Relaxed structures: P-6m2 NbN(10-12) on Fm-3m LaN(100)

4 cells of NbN(10-12) on 5 of LaN(100), with [14-5-3] along [01-3]; the film is strained by +0.9% and +0.3% in the plane and −0.2% along its normal. The learned potential PET-MAD placed the film on the substrate, for up to three pairs of terminations. DFT then relaxed up to 6 Å on each side of the interface, with the rest of the substrate held and the rest of the film rigid, and the same atoms of each slab alone.

The interface (45 La, 85 N and 40 Nb atoms), relaxed in r2SCAN+rVV10:
170
Lattice="3.7406 7.4812 0 -7.4812 3.7406 0 0 0 48" pbc="T T F"
La -7.479 3.743 6.54
La -3.738 3.743 6.54
La 0.002 3.743 6.54
La -3.738 7.483 6.54
La 0.002 7.484 6.54
N -1.877 1.858 6.634
N -5.617 5.598 6.634
N -1.877 5.598 6.634
N 1.864 5.598 6.634
N -1.877 9.339 6.634
N -0.004 0.003 8.986
N -3.744 3.743 8.986
N -0.004 3.743 8.986
N -3.744 7.484 8.986
N -0.004 7.484 8.986
La -1.868 1.871 9.067
La -5.608 5.611 9.067
La -1.868 5.611 9.067
La 1.873 5.611 9.067
La -1.868 9.352 9.067
La 0 0 11.662
N -1.87 1.87 11.662
La -3.741 3.741 11.662
La 0 3.741 11.662
N -5.611 5.611 11.662
N -1.87 5.611 11.662
N 1.87 5.611 11.662
La -3.741 7.481 11.662
La 0 7.481 11.662
N -1.87 9.351 11.662
N 0 0 14.307
La -1.87 1.87 14.307
N -3.741 3.741 14.307
N 0 3.741 14.307
La -5.611 5.611 14.307
La -1.87 5.611 14.307
La 1.87 5.611 14.307
N -3.741 7.481 14.307
N 0 7.481 14.307
La -1.87 9.351 14.307
La 0 0 16.952
N -1.87 1.87 16.952
La -3.741 3.741 16.952
La 0 3.741 16.952
N -5.611 5.611 16.952
N -1.87 5.611 16.952
N 1.87 5.611 16.952
La -3.741 7.481 16.952
La 0 7.481 16.952
N -1.87 9.351 16.952
N 0 0 19.597
La -1.87 1.87 19.597
N -3.741 3.741 19.597
N 0 3.741 19.597
La -5.611 5.611 19.597
La -1.87 5.611 19.597
La 1.87 5.611 19.597
N -3.741 7.481 19.597
N 0 7.481 19.597
La -1.87 9.351 19.597
La 0 0 22.242
N -1.87 1.87 22.242
La -3.741 3.741 22.242
La 0 3.741 22.242
N -5.611 5.611 22.242
N -1.87 5.611 22.242
N 1.87 5.611 22.242
La -3.741 7.481 22.242
La 0 7.481 22.242
N -1.87 9.351 22.242
La -1.861 1.887 24.707
N -7.457 3.769 24.837
La 1.851 5.563 24.754
N -0.006 3.723 24.887
La -5.596 5.537 24.875
La -1.885 5.671 24.941
La -1.807 9.312 24.893
N -3.722 7.487 25.012
N 0.045 7.619 24.979
N -3.673 3.764 25.078
N 1.723 5.579 27.194
La 0.008 3.808 27.274
La 3.554 7.213 27.265
N -1.755 5.883 27.535
La -3.94 7.419 27.534
N -5.63 5.315 27.593
La 0.215 7.548 27.574
N -1.838 9.359 27.639
La -3.729 3.833 27.663
N -1.001 1.578 28.826
Nb -6.423 4.975 29.423
Nb -1.433 6.06 29.53
Nb -2.075 9.302 29.582
Nb -0.42 3.528 29.79
N -4.984 3.676 30.441
N -0.339 8.353 30.405
N 0.547 5.523 30.496
N -5.9 6.539 30.602
Nb -2.051 1.544 30.773
Nb 2.616 6.187 30.774
Nb -3.014 4.338 30.925
Nb -3.921 7.188 30.896
N -0.207 0.602 31.698
N -2.082 6.209 31.713
N -2.99 9.031 31.685
N -1.155 3.377 31.764
Nb 0.959 4.136 32.135
Nb -5.591 5.037 32.137
Nb 0.013 6.918 32.054
Nb -0.905 9.706 32.104
N 1.886 5.98 32.903
N 0.934 8.757 32.927
N -3.746 4.098 32.978
N -4.658 6.916 32.968
Nb -0.721 1.972 33.347
Nb -3.52 10.411 33.323
Nb -1.648 4.8 33.369
Nb -2.572 7.606 33.353
N 0.206 3.856 34.193
N -6.354 4.784 34.186
N -0.725 6.661 34.169
N -1.668 9.464 34.18
Nb -3.311 2.676 34.607
Nb -4.245 5.491 34.617
Nb 1.361 7.355 34.593
Nb -5.174 8.302 34.611
N -1.46 1.74 35.434
N -2.395 4.545 35.434
N -3.33 7.351 35.434
N -4.265 10.156 35.434
Nb 0.635 2.438 35.85
Nb -5.911 3.373 35.85
Nb -0.3 5.244 35.85
Nb -1.235 8.049 35.85
N -4.067 2.43 36.652
N 1.544 4.3 36.652
N -5.003 5.235 36.652
N 0.608 7.106 36.652
Nb -1.95 3.135 37.112
Nb -2.885 5.94 37.112
Nb 2.725 7.811 37.112
Nb -3.821 8.746 37.112
N -0.115 2.189 37.964
N -1.05 4.994 37.964
N -1.985 7.8 37.964
N -2.92 10.605 37.964
Nb -4.581 3.817 38.319
Nb 1.03 5.687 38.319
Nb -5.516 6.623 38.319
Nb 0.095 8.493 38.319
N -2.725 2.876 39.082
N -3.66 5.681 39.082
N 1.951 7.552 39.082
N -4.595 8.487 39.082
Nb 0.368 0.793 39.717
Nb -0.567 3.598 39.717
Nb -1.503 6.404 39.717
Nb -2.438 9.209 39.717
N 1.256 2.65 40.316
N -5.29 3.585 40.316
N 0.321 5.456 40.316
N -0.614 8.261 40.316
Nb -2.357 1.445 40.8
Nb -3.292 4.251 40.8
Nb 2.319 6.121 40.8
Nb -4.227 7.056 40.8
N -1.861 3.169 41.529
N -2.796 5.974 41.529
N 2.815 7.844 41.529
N -3.731 8.78 41.529

The strained slab of P-6m2 NbN(10-12) alone (40 N and 40 Nb atoms), relaxed in r2SCAN+rVV10:
80
Lattice="3.7406 7.4812 0 -7.4812 3.7406 0 0 0 25.6" pbc="T T F"
Nb -0.349 3.638 6.893
Nb -6.896 4.574 6.894
Nb -1.285 6.445 6.894
Nb -2.22 9.249 6.893
N -5.054 3.629 7.716
N 0.557 5.5 7.716
N -5.989 6.435 7.716
N -0.378 8.305 7.717
Nb -2.03 1.52 7.988
Nb -2.965 4.325 7.988
Nb 2.646 6.196 7.988
Nb -3.9 7.131 7.988
N -0.158 0.586 8.852
N -1.093 3.391 8.852
N -2.028 6.197 8.852
N -2.963 9.002 8.852
Nb 0.999 4.088 9.295
Nb -5.547 5.023 9.295
Nb 0.064 6.894 9.295
Nb -0.871 9.699 9.295
N -3.683 4.086 10.112
N 1.928 5.956 10.112
N -4.618 6.892 10.112
N 0.993 8.762 10.112
Nb -0.684 1.969 10.524
Nb -1.619 4.774 10.524
Nb -2.555 7.58 10.524
Nb -3.49 10.385 10.524
N 0.236 3.834 11.361
N -6.311 4.769 11.361
N -0.7 6.639 11.362
N -1.635 9.445 11.361
Nb -3.267 2.666 11.784
Nb -4.202 5.472 11.784
Nb 1.408 7.342 11.784
Nb -5.138 8.277 11.784
N -1.419 1.724 12.61
N -2.354 4.529 12.61
N -3.29 7.334 12.61
N -4.225 10.14 12.61
Nb 0.676 2.422 13.026
Nb -5.87 3.357 13.026
Nb -0.259 5.227 13.026
Nb -1.194 8.033 13.026
N -4.027 2.414 13.829
N 1.584 4.284 13.829
N -4.962 5.219 13.829
N 0.649 7.089 13.829
Nb -1.91 3.119 14.288
Nb -2.845 5.924 14.288
Nb 2.766 7.795 14.288
Nb -3.78 8.73 14.288
N -0.074 2.173 15.141
N -1.009 4.978 15.141
N -1.944 7.784 15.141
N -2.88 10.589 15.141
Nb -4.54 3.801 15.495
Nb 1.071 5.671 15.495
Nb -5.475 6.606 15.495
Nb 0.135 8.477 15.495
N -2.685 2.86 16.258
N -3.62 5.665 16.258
N 1.991 7.536 16.258
N -4.555 8.471 16.258
Nb -0.527 3.582 16.893
Nb -7.073 4.517 16.893
Nb -1.462 6.388 16.893
Nb -2.397 9.193 16.893
N 1.296 2.634 17.492
N -5.25 3.569 17.492
N 0.361 5.44 17.492
N -0.574 8.245 17.492
Nb -2.317 1.429 17.976
Nb -3.252 4.234 17.976
Nb 2.359 6.105 17.976
Nb -4.187 7.04 17.976
N -1.821 3.152 18.705
N -2.756 5.958 18.705
N 2.855 7.828 18.705
N -3.691 8.763 18.705

The interface (45 La, 85 N and 40 Nb atoms), relaxed in r2SCAN+rVV10:
170
Lattice="3.7406 7.4812 0 -7.4812 3.7406 0 0 0 48" pbc="T T F"
La -7.479 3.743 6.708
La -3.738 3.743 6.708
La 0.002 3.743 6.708
La -3.738 7.483 6.708
La 0.002 7.484 6.708
N -1.877 1.858 6.801
N -5.617 5.598 6.801
N -1.877 5.598 6.801
N 1.864 5.598 6.801
N -1.877 9.339 6.801
N -0.004 0.003 9.153
La -1.868 1.871 9.234
N -3.744 3.743 9.153
N -0.004 3.743 9.153
La -5.608 5.611 9.234
La -1.868 5.611 9.234
La 1.873 5.611 9.234
N -3.744 7.484 9.153
N -0.004 7.484 9.153
La -1.868 9.352 9.234
La 0 0 11.829
N -1.87 1.87 11.829
La -3.741 3.741 11.829
La 0 3.741 11.829
N -5.611 5.611 11.829
N -1.87 5.611 11.829
N 1.87 5.611 11.829
La -3.741 7.481 11.829
La 0 7.481 11.829
N -1.87 9.351 11.829
N 0 0 14.474
La -1.87 1.87 14.474
N -3.741 3.741 14.474
N 0 3.741 14.474
La -5.611 5.611 14.474
La -1.87 5.611 14.474
La 1.87 5.611 14.474
N -3.741 7.481 14.474
N 0 7.481 14.474
La -1.87 9.351 14.474
La 0 0 17.119
N -1.87 1.87 17.119
La -3.741 3.741 17.119
La 0 3.741 17.119
N -5.611 5.611 17.119
N -1.87 5.611 17.119
N 1.87 5.611 17.119
La -3.741 7.481 17.119
La 0 7.481 17.119
N -1.87 9.351 17.119
N 0 0 19.764
La -1.87 1.87 19.764
N -3.741 3.741 19.764
N 0 3.741 19.764
La -5.611 5.611 19.764
La -1.87 5.611 19.764
La 1.87 5.611 19.764
N -3.741 7.481 19.764
N 0 7.481 19.764
La -1.87 9.351 19.764
La 0 0 22.409
N -1.87 1.87 22.409
La -3.741 3.741 22.409
La 0 3.741 22.409
N -5.611 5.611 22.409
N -1.87 5.611 22.409
N 1.87 5.611 22.409
La -3.741 7.481 22.409
La 0 7.481 22.409
N -1.87 9.351 22.409
N -0.074 0.23 24.859
N -3.854 7.548 24.867
La -1.844 1.79 24.988
N -3.766 3.778 25.048
La -5.663 5.645 24.977
La -1.91 5.598 25.007
La -1.943 9.291 24.961
N 0.1 3.748 25.071
N 0.045 7.533 25.126
La 1.949 5.525 25.153
N -2.18 9.782 27.221
N -1.816 5.665 27.326
La -3.923 3.597 27.408
La -0.024 7.172 27.633
La -0.533 3.811 28.136
N 2.13 5.809 28.22
La 0.081 0.288 28.3
N -2.313 1.778 28.26
La -3.123 7.927 28.267
N -4.592 5.573 28.7
N -1.169 8.116 29.81
N -0.291 5.284 29.908
N 0.448 2.405 29.953
N -5.97 3.416 29.994
Nb 1.656 5.849 30.13
Nb 0.775 8.877 30.122
Nb -4.093 4.16 30.291
Nb -5.085 6.705 30.263
N -4.086 8.65 31.046
N 2.469 7.752 31.064
N -2.249 3.137 31.153
N -3.179 5.909 31.184
Nb -1.014 6.625 31.345
Nb -0.139 3.81 31.436
Nb -1.95 9.393 31.379
Nb -6.701 4.714 31.468
N -4.805 3.786 32.33
N 0.785 5.659 32.327
N -5.767 6.582 32.34
N -0.131 8.461 32.305
Nb -1.806 1.672 32.707
Nb -2.727 4.495 32.731
Nb 2.877 6.337 32.686
Nb -3.665 7.293 32.703
N -1.802 6.358 33.537
N -2.738 9.15 33.53
N 0.052 0.726 33.557
N -0.876 3.544 33.553
Nb -4.404 2.354 33.949
Nb 0.268 7.04 33.939
Nb 1.202 4.241 33.956
Nb -5.341 5.17 33.964
N -2.551 1.423 34.79
N -3.483 4.229 34.799
N 2.127 6.101 34.785
N -4.419 7.037 34.793
Nb -0.454 2.123 35.2
Nb -1.39 4.928 35.2
Nb -2.325 7.733 35.2
Nb -3.26 10.539 35.2
N 0.463 3.987 36.033
N -6.083 4.922 36.033
N -0.472 6.792 36.033
N -1.407 9.598 36.033
Nb -3.062 2.812 36.448
Nb -3.997 5.617 36.448
Nb 1.614 7.488 36.448
Nb -4.932 8.423 36.448
N -1.208 1.872 37.264
N -2.144 4.678 37.264
N -3.079 7.483 37.264
N -4.014 10.289 37.264
Nb 0.903 2.575 37.718
Nb -5.644 3.51 37.718
Nb -0.033 5.38 37.718
Nb -0.968 8.186 37.718
N -3.813 2.563 38.547
N 1.798 4.433 38.547
N -4.748 5.368 38.547
N 0.863 7.238 38.547
Nb -0.769 0.46 38.935
Nb -1.704 3.265 38.935
Nb -2.639 6.071 38.935
Nb -3.575 8.876 38.935
N 0.151 2.327 39.754
N -6.396 3.262 39.754
N -0.785 5.132 39.754
N -1.72 7.938 39.754
Nb -4.275 3.968 40.281
Nb 1.336 5.838 40.281
Nb -5.21 6.774 40.281
Nb 0.4 8.644 40.281
N -2.466 3.013 40.926
N -3.401 5.819 40.926
N 2.21 7.689 40.926
N -4.336 8.624 40.926
Nb 0.351 0.843 41.39
Nb -0.584 3.648 41.39
Nb -1.519 6.454 41.39
Nb -2.454 9.259 41.39

The strained slab of P-6m2 NbN(10-12) alone (40 N and 40 Nb atoms), relaxed in r2SCAN+rVV10:
80
Lattice="3.7406 7.4812 0 -7.4812 3.7406 0 0 0 25.6" pbc="T T F"
N 0.648 2.497 7.076
N -5.898 3.432 7.076
N -0.287 5.303 7.076
N -1.222 8.108 7.076
Nb -4.13 4.022 7.412
Nb 1.481 5.892 7.412
Nb -5.065 6.827 7.412
Nb 0.546 8.697 7.412
N -2.322 3.066 8.314
N -3.257 5.871 8.314
N 2.354 7.741 8.314
N -4.192 8.677 8.314
Nb -0.2 3.773 8.511
Nb -6.746 4.708 8.511
Nb -1.135 6.578 8.511
Nb -2.07 9.384 8.511
N -4.87 3.775 9.443
N 0.741 5.645 9.443
N -5.805 6.58 9.443
N -0.194 8.45 9.443
Nb -1.85 1.664 9.86
Nb -2.785 4.47 9.86
Nb 2.826 6.34 9.86
Nb -3.72 7.275 9.86
N 0.013 0.727 10.68
N -0.922 3.532 10.68
N -1.857 6.338 10.68
N -2.792 9.143 10.68
Nb -4.463 2.352 11.083
Nb 1.148 4.222 11.083
Nb -5.398 5.157 11.083
Nb 0.213 7.027 11.083
N -2.604 1.413 11.932
N -3.539 4.218 11.932
N 2.071 6.089 11.932
N -4.475 7.024 11.932
Nb -0.505 2.112 12.336
Nb -1.44 4.918 12.336
Nb -2.376 7.723 12.336
Nb -3.311 10.529 12.336
N 0.412 3.977 13.169
N -6.134 4.912 13.169
N -0.523 6.782 13.169
N -1.458 9.588 13.169
Nb -3.113 2.802 13.585
Nb -4.048 5.607 13.585
Nb 1.563 7.478 13.585
Nb -4.983 8.413 13.585
N -1.259 1.862 14.4
N -2.195 4.668 14.4
N -3.13 7.473 14.4
N -4.065 10.278 14.4
Nb 0.852 2.565 14.854
Nb -5.695 3.5 14.854
Nb -0.084 5.37 14.854
Nb -1.019 8.176 14.854
N -3.864 2.553 15.683
N 1.747 4.423 15.683
N -4.799 5.358 15.683
N 0.812 7.228 15.683
Nb -0.82 0.45 16.071
Nb -1.755 3.255 16.071
Nb -2.69 6.061 16.071
Nb -3.626 8.866 16.071
N 0.1 2.317 16.89
N -6.446 3.252 16.89
N -0.836 5.122 16.89
N -1.771 7.928 16.89
Nb -4.326 3.958 17.417
Nb 1.285 5.829 17.417
Nb -5.261 6.764 17.417
Nb 0.349 8.634 17.417
N -2.517 3.003 18.062
N -3.452 5.809 18.062
N 2.159 7.679 18.062
N -4.387 8.614 18.062
Nb 0.3 0.833 18.527
Nb -0.635 3.638 18.527
Nb -1.57 6.444 18.527
Nb -2.505 9.249 18.527
